Relaxed surfaces of Ge2VO6 (Cmmm)

Miller indices refer to the conventional cell with roughly a = 6.3 Å, b = 6.2 Å, c = 8.7 Å. A slab's termination, or an adsorbate's site, needn't be the most stable one. Unless it was free, the lattice is the bulk crystal's, which may come from another functional.

A (100) slab with OH added as an adsorbate (Ge12HO37V6, net moment 1 μB), relaxed in r2SCAN+U with the first 18 atoms held:
56
Lattice="6.2424 0 0 0 8.7206 0 0 0 23.2691" pbc="T T F"
O 6.235 0.001 6.004
O 6.229 2.885 5.996
O 0 5.827 6.032
Ge 6.236 4.342 7.043
O 1.955 1.43 7.094
O 4.278 1.429 7.116
Ge 6.236 1.443 7.07
O 1.934 4.358 7.093
O 4.295 4.362 7.097
O 1.95 7.292 7.118
O 4.274 7.291 7.096
Ge 6.234 7.288 7.076
Ge 3.114 0 7.34
V 3.116 2.903 7.399
V 3.113 5.817 7.399
O 6.242 2.921 8.474
O 6.231 5.818 8.511
O 6.235 8.719 8.477
O 3.116 5.831 9.15
O 3.113 2.916 9.165
O 3.114 8.691 9.17
Ge 3.114 1.411 10.336
V 6.235 2.927 10.337
V 6.236 5.823 10.307
Ge 6.235 0.008 10.362
O 1.253 1.447 10.368
O 4.975 1.446 10.367
O 1.282 4.366 10.392
O 4.945 4.364 10.396
O 1.234 7.293 10.399
O 4.993 7.293 10.403
Ge 3.113 4.448 10.498
Ge 3.113 7.258 10.483
O 3.113 0.026 11.6
O 3.113 2.887 11.595
O 3.111 5.85 11.629
O 6.24 0.034 12.274
O 6.233 2.906 12.28
O 0.002 5.822 12.408
V 3.119 2.911 13.352
Ge 3.115 8.707 13.4
Ge 6.226 4.313 13.579
O 1.91 4.364 13.65
O 4.308 4.38 13.64
Ge 6.225 7.346 13.567
O 1.954 1.438 13.667
O 4.274 1.436 13.657
Ge 6.239 1.458 13.701
O 1.935 7.316 13.664
O 4.29 7.31 13.653
V 3.082 5.792 14.015
O 6.223 2.931 14.745
O 6.23 8.715 14.745
O 0.045 5.839 14.818
O 3.167 5.794 15.58
H 5.732 5.852 15.605

A (100) slab with OH added as an adsorbate (Ge12HO37V6, net moment 1 μB), relaxed in r2SCAN+U with the first 18 atoms held:
56
Lattice="6.2424 0 0 0 8.7206 0 0 0 23.2691" pbc="T T F"
O 6.235 0.001 6.004
O 6.229 2.885 5.996
O 0 5.827 6.032
Ge 6.236 4.342 7.043
O 1.955 1.43 7.094
O 4.278 1.429 7.116
Ge 6.236 1.443 7.07
O 1.934 4.358 7.093
O 4.295 4.362 7.097
O 1.95 7.292 7.118
O 4.274 7.291 7.096
Ge 6.234 7.288 7.076
Ge 3.114 0 7.34
V 3.116 2.903 7.399
V 3.113 5.817 7.399
O 6.242 2.921 8.474
O 6.231 5.818 8.511
O 6.235 8.719 8.477
O 3.124 2.919 9.161
O 3.13 5.841 9.169
O 3.128 8.688 9.163
O 1.26 1.447 10.331
Ge 3.114 1.409 10.313
V 0.003 5.823 10.331
Ge 0.003 0.013 10.369
O 4.973 1.451 10.377
V 0.001 2.93 10.356
O 1.301 4.372 10.368
O 4.94 4.362 10.408
O 1.254 7.293 10.392
O 4.991 7.298 10.422
Ge 3.12 4.445 10.467
Ge 3.123 7.269 10.48
O 3.088 0.046 11.589
O 3.073 2.889 11.573
O 3.116 5.839 11.674
O 0.045 0.039 12.274
O 0.062 2.898 12.258
O 0.05 5.801 12.324
V 3.132 2.973 13.312
Ge 3.114 0.045 13.385
O 4.349 4.194 13.472
O 4.306 7.386 13.523
O 4.274 1.502 13.603
Ge 0.031 4.364 13.632
Ge 6.237 7.312 13.63
Ge 0.015 1.469 13.661
O 1.979 1.481 13.679
O 1.947 4.261 13.667
O 1.953 7.356 13.704
V 3.144 5.885 13.791
O 6.204 0.028 14.731
O 6.221 2.928 14.728
O 6.155 5.825 14.744
O 3.625 5.727 15.425
H 4.637 5.763 15.498

A (100) slab with OH added as an adsorbate (Ge12HO37V6, net moment 1 μB), relaxed in r2SCAN+U with the first 18 atoms held:
56
Lattice="6.2424 0 0 0 8.7206 0 0 0 23.2691" pbc="T T F"
O 6.235 0.001 6.004
O 6.229 2.885 5.996
O 0 5.827 6.032
Ge 6.236 4.342 7.043
O 1.955 1.43 7.094
O 4.278 1.429 7.116
Ge 6.236 1.443 7.07
O 1.934 4.358 7.093
O 4.295 4.362 7.097
O 1.95 7.292 7.118
O 4.274 7.291 7.096
Ge 6.234 7.288 7.076
Ge 3.114 0 7.34
V 3.116 2.903 7.399
V 3.113 5.817 7.399
O 6.242 2.921 8.474
O 6.231 5.818 8.511
O 6.235 8.719 8.477
O 3.116 2.918 9.162
O 3.118 5.837 9.153
O 3.117 8.686 9.17
Ge 3.116 1.407 10.33
V 6.238 2.927 10.337
V 6.237 5.824 10.307
Ge 6.238 0.013 10.365
O 1.257 1.448 10.354
O 4.975 1.449 10.359
O 1.284 4.371 10.386
O 4.947 4.367 10.397
O 1.236 7.293 10.41
O 4.994 7.293 10.416
Ge 3.115 4.453 10.483
Ge 3.115 7.261 10.501
O 3.111 0.04 11.603
O 3.107 2.894 11.581
O 3.114 5.84 11.641
O 0.004 0.055 12.272
O 0.005 2.895 12.267
O 0.008 5.808 12.418
V 3.116 2.972 13.333
Ge 3.112 0.007 13.41
O 4.262 1.493 13.628
O 1.903 4.224 13.625
O 4.331 4.22 13.6
Ge 6.239 4.303 13.575
O 4.313 7.368 13.649
Ge 6.236 7.372 13.583
O 1.97 1.488 13.659
Ge 6.239 1.475 13.691
O 1.918 7.364 13.67
V 3.119 5.839 14
O 6.222 0.037 14.751
O 6.229 2.933 14.751
O 0.027 5.815 14.795
O 3.217 5.728 15.569
H 5.769 5.802 15.622

A (100) slab with OH added as an adsorbate (Ge12HO37V6, net moment 1 μB), relaxed in r2SCAN+U with the first 18 atoms held:
56
Lattice="6.2424 0 0 0 8.7206 0 0 0 23.2691" pbc="T T F"
O 6.235 0.001 6.004
O 6.229 2.885 5.996
O 0 5.827 6.032
Ge 6.236 4.342 7.043
O 1.955 1.43 7.094
O 4.278 1.429 7.116
Ge 6.236 1.443 7.07
O 1.934 4.358 7.093
O 4.295 4.362 7.097
O 1.95 7.292 7.118
O 4.274 7.291 7.096
Ge 6.234 7.288 7.076
Ge 3.114 0 7.34
V 3.116 2.903 7.399
V 3.113 5.817 7.399
O 6.242 2.921 8.474
O 6.231 5.818 8.511
O 6.235 8.719 8.477
O 3.123 2.933 9.158
O 3.128 5.823 9.168
O 3.125 8.707 9.164
Ge 3.112 1.433 10.326
O 1.244 1.492 10.314
O 4.992 1.495 10.344
O 1.282 4.319 10.332
Ge 0.005 0.053 10.362
V 6.233 3.011 10.396
O 4.953 4.311 10.364
V 0.003 5.881 10.363
O 1.246 7.319 10.374
O 4.999 7.324 10.399
Ge 3.112 4.43 10.479
Ge 3.124 7.276 10.468
O 3.097 0.053 11.566
O 3.096 2.895 11.556
O 3.112 5.837 11.616
O 0.038 2.879 12.166
O 0.035 5.781 12.249
O 0.035 0.053 12.27
V 3.133 2.93 13.336
Ge 3.121 0.016 13.377
O 4.353 4.322 13.499
O 4.317 7.352 13.508
O 4.296 1.451 13.609
O 1.924 4.351 13.619
O 1.946 7.336 13.644
Ge 0.011 1.426 13.699
O 1.96 1.445 13.66
Ge 0.015 4.409 13.674
Ge 0.004 7.326 13.651
V 3.153 5.84 13.869
O 6.236 2.92 14.679
O 6.186 5.866 14.737
O 6.216 0.007 14.77
O 3.51 5.802 15.554
H 4.483 5.84 15.718

A (100) slab with OH added as an adsorbate (Ge12HO37V6, net moment 1 μB), relaxed in r2SCAN+U with the first 18 atoms held:
56
Lattice="6.2424 0 0 0 8.7206 0 0 0 23.2691" pbc="T T F"
O 6.235 0.001 6.004
O 6.229 2.885 5.996
O 0 5.827 6.032
Ge 6.236 4.342 7.043
O 1.955 1.43 7.094
O 4.278 1.429 7.116
Ge 6.236 1.443 7.07
O 1.934 4.358 7.093
O 4.295 4.362 7.097
O 1.95 7.292 7.118
O 4.274 7.291 7.096
Ge 6.234 7.288 7.076
Ge 3.114 0 7.34
V 3.116 2.903 7.399
V 3.113 5.817 7.399
O 6.242 2.921 8.474
O 6.231 5.818 8.511
O 6.235 8.719 8.477
O 3.121 2.918 9.169
O 3.127 5.819 9.157
O 3.124 8.675 9.165
O 1.248 1.412 10.345
Ge 3.11 1.392 10.334
O 1.289 4.423 10.319
O 4.955 4.416 10.349
O 4.978 1.416 10.373
V 6.236 2.873 10.384
V 0.016 5.739 10.362
O 1.229 7.24 10.36
O 5.008 7.244 10.385
Ge 6.237 8.693 10.369
Ge 3.126 4.417 10.481
Ge 3.126 7.233 10.467
O 3.095 2.872 11.545
O 3.109 5.812 11.633
O 3.096 8.712 11.57
O 0.041 3.002 12.16
O 0.036 5.812 12.226
O 0.029 8.714 12.292
V 3.128 2.865 13.333
Ge 3.118 8.661 13.381
O 4.344 4.25 13.506
O 4.312 7.28 13.528
O 4.295 1.375 13.614
Ge 0.013 4.272 13.641
O 1.924 4.275 13.628
Ge 0.001 7.215 13.639
O 1.951 1.368 13.659
O 1.946 7.264 13.663
Ge 0.006 1.294 13.768
V 3.149 5.772 13.884
O 6.231 2.807 14.692
O 6.186 5.738 14.702
O 6.212 8.59 14.805
O 3.504 5.719 15.57
H 4.477 5.736 15.73

A (100) slab with O added as an adsorbate (Ge12O37V6, net moment 2 μB), relaxed in r2SCAN+U with the first 18 atoms held:
55
Lattice="6.2424 0 0 0 8.7206 0 0 0 23.2691" pbc="T T F"
O 6.235 0.001 6.004
O 6.229 2.885 5.996
O 0 5.827 6.032
Ge 6.236 4.342 7.043
O 1.955 1.43 7.094
O 4.278 1.429 7.116
Ge 6.236 1.443 7.07
O 1.934 4.358 7.093
O 4.295 4.362 7.097
O 1.95 7.292 7.118
O 4.274 7.291 7.096
Ge 6.234 7.288 7.076
Ge 3.114 0 7.34
V 3.116 2.903 7.399
V 3.113 5.817 7.399
O 6.242 2.921 8.474
O 6.231 5.818 8.511
O 6.235 8.719 8.477
O 3.113 2.887 9.145
O 3.117 0.031 9.173
O 3.121 5.799 9.17
O 1.278 4.314 10.327
O 4.949 4.306 10.334
V 0.001 5.802 10.341
Ge 3.12 7.304 10.344
O 1.22 1.459 10.361
O 5.01 1.464 10.364
V 6.216 2.93 10.409
O 1.254 7.279 10.379
O 4.983 7.282 10.388
Ge 0 8.719 10.372
Ge 3.104 1.468 10.465
Ge 3.107 4.272 10.479
O 3.115 2.87 11.606
O 3.114 5.807 11.563
O 3.113 8.707 11.579
O 0.008 2.984 12.168
O 6.24 0.001 12.294
O 0.002 5.777 12.263
V 3.11 5.783 13.341
Ge 3.109 8.715 13.388
O 4.295 1.369 13.645
O 1.934 4.328 13.627
O 4.31 4.35 13.599
O 1.949 7.265 13.62
O 4.275 7.264 13.624
Ge 0.008 1.328 13.741
O 1.94 1.385 13.66
Ge 0.007 4.36 13.668
Ge 6.231 7.226 13.695
V 3.156 2.905 14.045
O 6.21 2.854 14.659
O 6.239 5.781 14.751
O 6.238 8.632 14.801
O 3.152 2.924 15.595

A (100) slab with O added as an adsorbate (Ge12O37V6), relaxed in r2SCAN+U with the first 18 atoms held:
55
Lattice="6.2424 0 0 0 8.7206 0 0 0 23.2691" pbc="T T F"
O 6.235 0.001 6.004
O 6.229 2.885 5.996
O 0 5.827 6.032
Ge 6.236 4.342 7.043
O 1.955 1.43 7.094
O 4.278 1.429 7.116
Ge 6.236 1.443 7.07
O 1.934 4.358 7.093
O 4.295 4.362 7.097
O 1.95 7.292 7.118
O 4.274 7.291 7.096
Ge 6.234 7.288 7.076
Ge 3.114 0 7.34
V 3.116 2.903 7.399
V 3.113 5.817 7.399
O 6.242 2.921 8.474
O 6.231 5.818 8.511
O 6.235 8.719 8.477
O 3.08 0.036 9.163
O 3.08 2.894 9.17
O 3.086 5.803 9.158
V 6.209 2.91 10.301
V 6.219 5.81 10.339
Ge 3.112 7.314 10.338
O 4.966 7.287 10.301
O 1.216 1.441 10.425
O 4.973 1.453 10.355
O 4.927 4.339 10.364
O 1.267 4.351 10.435
O 1.247 7.287 10.408
Ge 6.211 8.712 10.358
Ge 3.094 1.455 10.476
Ge 3.098 4.3 10.498
O 3.174 5.854 11.566
O 3.181 8.694 11.583
O 3.123 2.881 11.669
O 6.088 5.843 12.266
O 6.098 8.684 12.251
O 6.097 2.898 12.427
O 1.866 1.331 13.344
O 1.832 4.465 13.336
V 3.089 5.814 13.34
Ge 3.113 8.715 13.396
Ge 6.214 1.351 13.528
Ge 6.18 4.453 13.56
O 1.926 7.281 13.591
V 2.912 2.899 13.746
O 4.257 7.295 13.718
Ge 6.197 7.272 13.704
O 4.221 1.434 13.816
O 4.247 4.345 13.815
O 0.023 0.021 14.731
O 0.016 5.811 14.744
O 0.407 2.908 14.876
O 1.785 2.922 15.189

A (100) slab with O added as an adsorbate (Ge12O37V6, net moment 2 μB), relaxed in r2SCAN+U with the first 18 atoms held:
55
Lattice="6.2424 0 0 0 8.7206 0 0 0 23.2691" pbc="T T F"
O 6.235 0.001 6.004
O 6.229 2.885 5.996
O 0 5.827 6.032
Ge 6.236 4.342 7.043
O 1.955 1.43 7.094
O 4.278 1.429 7.116
Ge 6.236 1.443 7.07
O 1.934 4.358 7.093
O 4.295 4.362 7.097
O 1.95 7.292 7.118
O 4.274 7.291 7.096
Ge 6.234 7.288 7.076
Ge 3.114 0 7.34
V 3.116 2.903 7.399
V 3.113 5.817 7.399
O 6.242 2.921 8.474
O 6.231 5.818 8.511
O 6.235 8.719 8.477
O 3.111 2.869 9.146
O 3.115 0.024 9.177
O 3.119 5.799 9.168
O 1.286 4.313 10.312
O 4.939 4.305 10.314
V 0 5.776 10.332
Ge 3.118 7.29 10.345
O 1.214 1.444 10.379
O 5.012 1.447 10.378
V 6.216 2.907 10.408
O 1.25 7.267 10.385
O 4.981 7.269 10.393
Ge 6.239 8.699 10.375
Ge 3.103 1.45 10.468
Ge 3.108 4.255 10.476
O 3.118 2.85 11.607
O 3.109 5.785 11.564
O 3.108 8.686 11.586
O 0.004 3.066 12.136
O 6.24 5.776 12.269
O 6.232 8.704 12.316
V 3.095 5.737 13.339
Ge 3.093 8.663 13.394
O 1.93 4.271 13.634
O 4.303 4.312 13.609
O 1.936 7.216 13.623
O 4.262 7.212 13.631
O 1.927 1.336 13.677
O 4.285 1.305 13.669
Ge 0.01 4.298 13.655
Ge 6.217 7.146 13.692
Ge 0.01 1.223 13.798
V 3.177 2.856 14.053
O 6.182 2.781 14.638
O 6.237 5.705 14.755
O 6.23 8.53 14.839
O 3.142 2.886 15.606

A (100) slab with O added as an adsorbate (Ge12O37V6), relaxed in r2SCAN+U with the first 18 atoms held:
55
Lattice="6.2424 0 0 0 8.7206 0 0 0 23.2691" pbc="T T F"
O 6.235 0.001 6.004
O 6.229 2.885 5.996
O 0 5.827 6.032
Ge 6.236 4.342 7.043
O 1.955 1.43 7.094
O 4.278 1.429 7.116
Ge 6.236 1.443 7.07
O 1.934 4.358 7.093
O 4.295 4.362 7.097
O 1.95 7.292 7.118
O 4.274 7.291 7.096
Ge 6.234 7.288 7.076
Ge 3.114 0 7.34
V 3.116 2.903 7.399
V 3.113 5.817 7.399
O 6.242 2.921 8.474
O 6.231 5.818 8.511
O 6.235 8.719 8.477
O 3.116 0.002 9.172
O 3.113 2.885 9.154
O 3.117 5.796 9.16
O 1.292 4.424 10.313
O 4.941 4.421 10.316
V 0 5.687 10.346
Ge 3.115 7.275 10.339
O 1.234 1.381 10.387
O 4.994 1.383 10.389
V 6.236 2.833 10.393
O 1.238 7.226 10.364
O 4.989 7.226 10.372
Ge 6.234 8.664 10.371
Ge 3.113 1.428 10.47
Ge 3.119 4.262 10.475
O 3.116 2.857 11.592
O 3.111 5.783 11.576
O 3.112 8.651 11.587
O 0.003 3.076 12.137
O 0 5.815 12.214
O 6.237 8.659 12.328
V 3.108 5.717 13.348
Ge 3.108 8.639 13.394
Ge 0.005 4.233 13.647
O 1.932 4.255 13.628
O 4.308 4.276 13.604
O 1.949 7.192 13.634
O 4.273 7.189 13.638
O 1.935 1.306 13.67
O 4.294 1.291 13.66
Ge 6.23 7.139 13.669
Ge 0.005 1.192 13.804
V 3.151 2.835 14.047
O 6.211 2.743 14.655
O 6.239 5.671 14.698
O 6.237 8.5 14.846
O 3.144 2.862 15.6

A (100) slab with O added as an adsorbate (Ge12O37V6), relaxed in r2SCAN+U with the first 18 atoms held:
55
Lattice="6.2424 0 0 0 8.7206 0 0 0 23.2691" pbc="T T F"
O 6.235 0.001 6.004
O 6.229 2.885 5.996
O 0 5.827 6.032
Ge 6.236 4.342 7.043
O 1.955 1.43 7.094
O 4.278 1.429 7.116
Ge 6.236 1.443 7.07
O 1.934 4.358 7.093
O 4.295 4.362 7.097
O 1.95 7.292 7.118
O 4.274 7.291 7.096
Ge 6.234 7.288 7.076
Ge 3.114 0 7.34
V 3.116 2.903 7.399
V 3.113 5.817 7.399
O 6.242 2.921 8.474
O 6.231 5.818 8.511
O 6.235 8.719 8.477
O 3.129 0.032 9.171
O 3.127 2.885 9.154
O 3.129 5.811 9.168
V 0.008 2.901 10.344
V 6.241 5.793 10.312
Ge 3.112 7.316 10.328
O 1.25 1.429 10.373
O 5.001 1.425 10.404
O 1.299 4.363 10.364
O 4.947 4.366 10.404
O 1.256 7.279 10.363
O 4.969 7.273 10.411
Ge 0.001 8.714 10.365
Ge 3.124 1.464 10.492
Ge 3.122 4.261 10.487
O 3.054 5.821 11.604
O 3.088 8.687 11.607
O 3.144 2.874 11.651
O 0.091 2.934 12.288
O 0.042 5.818 12.304
O 0.038 8.701 12.283
V 2.958 5.753 13.342
Ge 3.075 8.704 13.404
O 4.334 1.261 13.626
Ge 0.083 1.389 13.606
Ge 6.224 4.404 13.592
O 4.294 4.566 13.578
O 1.96 4.383 13.743
O 1.945 7.239 13.654
O 4.226 7.238 13.672
Ge 6.14 7.241 13.697
O 2.003 1.441 13.756
V 3.533 2.869 14.088
O 5.78 2.901 14.601
O 0.047 8.691 14.74
O 6.24 5.786 14.76
O 3.272 2.931 15.614

A (100) slab with O2H added as an adsorbate (Ge12HO38V6, net moment 1 μB), relaxed in r2SCAN+U with the first 18 atoms held:
57
Lattice="6.2424 0 0 0 8.7206 0 0 0 23.2691" pbc="T T F"
O 6.235 0.001 6.004
O 6.229 2.885 5.996
O 0 5.827 6.032
Ge 6.236 4.342 7.043
O 1.955 1.43 7.094
O 4.278 1.429 7.116
Ge 6.236 1.443 7.07
O 1.934 4.358 7.093
O 4.295 4.362 7.097
O 1.95 7.292 7.118
O 4.274 7.291 7.096
Ge 6.234 7.288 7.076
Ge 3.114 0 7.34
V 3.116 2.903 7.399
V 3.113 5.817 7.399
O 6.242 2.921 8.474
O 6.231 5.818 8.511
O 6.235 8.719 8.477
O 3.111 0.03 9.163
O 3.11 2.893 9.167
O 3.111 5.807 9.162
V 6.235 2.91 10.334
V 6.232 5.807 10.342
Ge 3.109 7.315 10.344
O 1.241 1.442 10.39
O 4.986 1.441 10.381
O 1.289 4.353 10.4
O 4.939 4.352 10.39
O 1.253 7.288 10.367
O 4.965 7.285 10.361
Ge 6.231 8.714 10.361
Ge 3.115 1.45 10.454
Ge 3.116 4.308 10.47
O 3.127 2.883 11.648
O 3.11 5.844 11.577
O 3.111 8.705 11.593
O 6.227 2.901 12.349
O 6.222 5.842 12.274
O 6.211 8.693 12.256
V 3.104 5.82 13.344
Ge 3.094 8.712 13.402
Ge 6.21 1.376 13.546
O 1.895 1.386 13.604
O 4.273 1.391 13.632
O 1.873 4.398 13.612
O 4.311 4.409 13.609
Ge 6.211 4.436 13.582
V 3.062 2.9 13.658
O 1.932 7.291 13.659
O 4.261 7.287 13.668
Ge 6.219 7.271 13.713
O 6.216 0.022 14.738
O 0.021 2.89 14.76
O 6.218 5.812 14.758
H 5.63 2.876 15.508
O 3.165 2.952 15.587
O 4.103 2.892 16.433

A (100) slab with O2H added as an adsorbate (Ge12HO38V6, net moment 1 μB), relaxed in r2SCAN+U with the first 18 atoms held:
57
Lattice="6.2424 0 0 0 8.7206 0 0 0 23.2691" pbc="T T F"
O 6.235 0.001 6.004
O 6.229 2.885 5.996
O 0 5.827 6.032
Ge 6.236 4.342 7.043
O 1.955 1.43 7.094
O 4.278 1.429 7.116
Ge 6.236 1.443 7.07
O 1.934 4.358 7.093
O 4.295 4.362 7.097
O 1.95 7.292 7.118
O 4.274 7.291 7.096
Ge 6.234 7.288 7.076
Ge 3.114 0 7.34
V 3.116 2.903 7.399
V 3.113 5.817 7.399
O 6.242 2.921 8.474
O 6.231 5.818 8.511
O 6.235 8.719 8.477
O 3.113 0.009 9.174
O 3.112 2.908 9.168
O 3.113 5.807 9.16
V 6.236 2.913 10.298
V 6.235 5.821 10.322
Ge 6.233 8.715 10.349
O 1.24 1.44 10.384
Ge 3.113 1.442 10.408
O 4.987 1.443 10.383
O 1.28 4.348 10.407
O 4.948 4.343 10.405
O 1.248 7.301 10.361
Ge 3.113 7.279 10.412
O 4.978 7.3 10.359
Ge 3.114 4.372 10.538
O 3.115 0.001 11.611
O 3.109 2.862 11.642
O 3.118 5.868 11.614
O 6.236 5.883 12.247
O 6.228 8.696 12.268
O 6.241 2.862 12.359
O 4.363 4.419 13.327
O 1.87 4.429 13.356
Ge 3.097 8.687 13.403
Ge 6.222 1.364 13.55
Ge 0.002 4.428 13.47
V 3.098 2.898 13.577
V 3.145 5.707 13.631
O 1.927 1.398 13.67
O 4.273 1.394 13.69
Ge 0.004 7.248 13.673
O 1.953 7.265 13.688
O 4.26 7.265 13.69
O 0.033 2.926 14.728
O 6.221 5.753 14.7
O 6.227 8.715 14.733
O 3.151 3.654 15.318
O 3.152 5.003 15.342
H 5.86 2.97 15.596

A (100) slab with O2H added as an adsorbate (Ge12HO38V6, net moment 1 μB), relaxed in r2SCAN+U with the first 18 atoms held:
57
Lattice="6.2424 0 0 0 8.7206 0 0 0 23.2691" pbc="T T F"
O 6.235 0.001 6.004
O 6.229 2.885 5.996
O 0 5.827 6.032
Ge 6.236 4.342 7.043
O 1.955 1.43 7.094
O 4.278 1.429 7.116
Ge 6.236 1.443 7.07
O 1.934 4.358 7.093
O 4.295 4.362 7.097
O 1.95 7.292 7.118
O 4.274 7.291 7.096
Ge 6.234 7.288 7.076
Ge 3.114 0 7.34
V 3.116 2.903 7.399
V 3.113 5.817 7.399
O 6.242 2.921 8.474
O 6.231 5.818 8.511
O 6.235 8.719 8.477
O 3.115 0.011 9.158
O 3.113 2.891 9.169
O 3.116 5.824 9.166
Ge 6.236 0 10.38
O 1.256 1.435 10.379
Ge 3.115 1.426 10.404
O 4.975 1.436 10.382
V 6.236 2.915 10.392
Ge 3.114 4.343 10.41
O 1.304 4.366 10.386
O 4.925 4.36 10.386
V 6.235 5.807 10.36
O 1.258 7.287 10.385
Ge 3.114 7.315 10.362
O 4.97 7.289 10.385
O 3.112 2.89 11.622
O 3.118 5.844 11.587
O 3.112 8.714 11.594
O 6.24 2.912 12.265
O 6.229 5.819 12.298
O 6.239 8.719 12.292
V 3.115 5.833 13.347
Ge 3.118 8.72 13.401
V 3.118 2.909 13.456
O 1.947 1.412 13.634
O 4.29 1.416 13.608
O 1.925 4.389 13.634
O 4.309 4.393 13.636
Ge 6.239 1.437 13.667
Ge 6.24 4.392 13.695
O 1.953 7.299 13.662
O 4.277 7.3 13.681
Ge 6.237 7.283 13.696
O 6.237 2.901 14.734
O 6.235 0.012 14.769
O 0 5.838 14.778
O 3.132 3.003 15.616
O 3.261 1.828 16.202
H 3.284 2.039 17.154

A (100) slab with O2H added as an adsorbate (Ge12HO38V6, net moment 1 μB), relaxed in r2SCAN+U with the first 18 atoms held:
57
Lattice="6.2424 0 0 0 8.7206 0 0 0 23.2691" pbc="T T F"
O 6.235 0.001 6.004
O 6.229 2.885 5.996
O 0 5.827 6.032
Ge 6.236 4.342 7.043
O 1.955 1.43 7.094
O 4.278 1.429 7.116
Ge 6.236 1.443 7.07
O 1.934 4.358 7.093
O 4.295 4.362 7.097
O 1.95 7.292 7.118
O 4.274 7.291 7.096
Ge 6.234 7.288 7.076
Ge 3.114 0 7.34
V 3.116 2.903 7.399
V 3.113 5.817 7.399
O 6.242 2.921 8.474
O 6.231 5.818 8.511
O 6.235 8.719 8.477
O 3.125 2.929 9.166
O 3.125 5.814 9.164
O 3.129 8.705 9.17
O 1.247 1.425 10.334
O 1.286 4.404 10.337
O 1.233 7.263 10.327
Ge 3.116 1.431 10.366
O 4.991 1.428 10.364
V 0.004 2.882 10.352
O 4.96 4.413 10.37
V 0.01 5.761 10.369
Ge 3.116 7.272 10.433
O 4.998 7.252 10.373
Ge 6.238 8.701 10.362
Ge 3.126 4.407 10.514
O 3.103 0.013 11.584
O 3.106 2.877 11.562
O 3.083 5.871 11.627
O 0.045 2.887 12.216
O 0.074 5.838 12.162
O 0.03 0.005 12.274
O 4.392 4.392 13.214
Ge 3.118 0.02 13.397
V 3.139 2.959 13.433
O 1.898 4.344 13.469
O 4.29 1.441 13.615
O 1.947 1.479 13.64
Ge 0.017 4.406 13.551
O 4.32 7.349 13.625
Ge -0.001 1.486 13.663
V 3.186 5.797 13.711
O 1.974 7.338 13.703
Ge 0.025 7.371 13.696
O 6.233 5.846 14.633
O 6.118 2.992 14.699
O 0.004 0.077 14.772
O 3.558 3.663 15.425
O 3.43 5.081 15.396
H 4.558 3.497 15.454

A (100) slab with O2H added as an adsorbate (Ge12HO38V6, net moment 1 μB), relaxed in r2SCAN+U with the first 18 atoms held:
57
Lattice="6.2424 0 0 0 8.7206 0 0 0 23.2691" pbc="T T F"
O 6.235 0.001 6.004
O 6.229 2.885 5.996
O 0 5.827 6.032
Ge 6.236 4.342 7.043
O 1.955 1.43 7.094
O 4.278 1.429 7.116
Ge 6.236 1.443 7.07
O 1.934 4.358 7.093
O 4.295 4.362 7.097
O 1.95 7.292 7.118
O 4.274 7.291 7.096
Ge 6.234 7.288 7.076
Ge 3.114 0 7.34
V 3.116 2.903 7.399
V 3.113 5.817 7.399
O 6.242 2.921 8.474
O 6.231 5.818 8.511
O 6.235 8.719 8.477
O 3.126 2.911 9.16
O 3.128 5.83 9.177
O 3.132 8.707 9.168
O 1.258 1.438 10.336
V 0.004 2.92 10.34
V 0 5.821 10.335
Ge 0.001 0.007 10.369
Ge 3.117 1.422 10.353
O 4.983 1.444 10.379
O 1.302 4.365 10.372
O 4.939 4.359 10.408
O 1.257 7.303 10.369
Ge 3.115 7.287 10.441
O 4.98 7.298 10.413
Ge 3.119 4.402 10.478
O 3.1 0.033 11.609
O 3.085 2.862 11.583
O 3.093 5.858 11.672
O 0.04 0.031 12.287
O 0.07 2.881 12.26
O 0.073 5.839 12.255
O 4.388 4.302 13.215
Ge 3.108 0.068 13.406
V 3.191 3.029 13.388
O 1.927 4.234 13.506
Ge 0.038 4.407 13.549
O 4.277 1.498 13.616
V 3.174 5.873 13.64
O 4.306 7.376 13.639
Ge 0.033 1.499 13.654
O 1.976 1.513 13.695
Ge 0.021 7.334 13.654
O 1.983 7.36 13.717
O 6.232 0.065 14.742
O 6.126 3.003 14.718
O 6.241 5.826 14.67
O 3.427 5.164 15.321
H 4.552 3.603 15.523
O 3.558 3.761 15.462

A (100) slab with O2H added as an adsorbate (Ge12HO38V6, net moment 1 μB), relaxed in r2SCAN+U with the first 18 atoms held:
57
Lattice="6.2424 0 0 0 8.7206 0 0 0 23.2691" pbc="T T F"
O 6.235 0.001 6.004
O 6.229 2.885 5.996
O 0 5.827 6.032
Ge 6.236 4.342 7.043
O 1.955 1.43 7.094
O 4.278 1.429 7.116
Ge 6.236 1.443 7.07
O 1.934 4.358 7.093
O 4.295 4.362 7.097
O 1.95 7.292 7.118
O 4.274 7.291 7.096
Ge 6.234 7.288 7.076
Ge 3.114 0 7.34
V 3.116 2.903 7.399
V 3.113 5.817 7.399
O 6.242 2.921 8.474
O 6.231 5.818 8.511
O 6.235 8.719 8.477
O 3.125 2.912 9.16
O 3.126 5.831 9.178
O 3.129 8.707 9.167
O 1.258 1.438 10.34
V 0.002 2.92 10.344
V 6.242 5.821 10.335
Ge 0 0.008 10.368
Ge 3.117 1.422 10.351
O 4.981 1.443 10.374
O 1.302 4.366 10.376
O 4.938 4.361 10.407
O 1.257 7.302 10.375
Ge 3.115 7.288 10.441
O 4.98 7.298 10.411
Ge 3.119 4.404 10.475
O 3.103 0.034 11.608
O 3.093 2.863 11.582
O 3.097 5.858 11.671
O 0.03 0.03 12.285
O 0.055 2.88 12.257
O 0.061 5.838 12.259
O 4.382 4.3 13.245
Ge 3.104 0.07 13.405
V 3.182 3.028 13.384
O 1.923 4.234 13.491
O 4.271 1.502 13.626
Ge 0.032 4.405 13.555
V 3.162 5.879 13.637
O 4.3 7.377 13.643
Ge 0.028 1.498 13.656
O 1.971 1.512 13.689
Ge 0.015 7.331 13.654
O 1.974 7.362 13.708
O 6.227 0.062 14.742
O 6.139 2.999 14.716
O 6.24 5.825 14.675
O 3.386 5.193 15.331
O 3.507 3.791 15.486
H 4.492 3.648 15.582
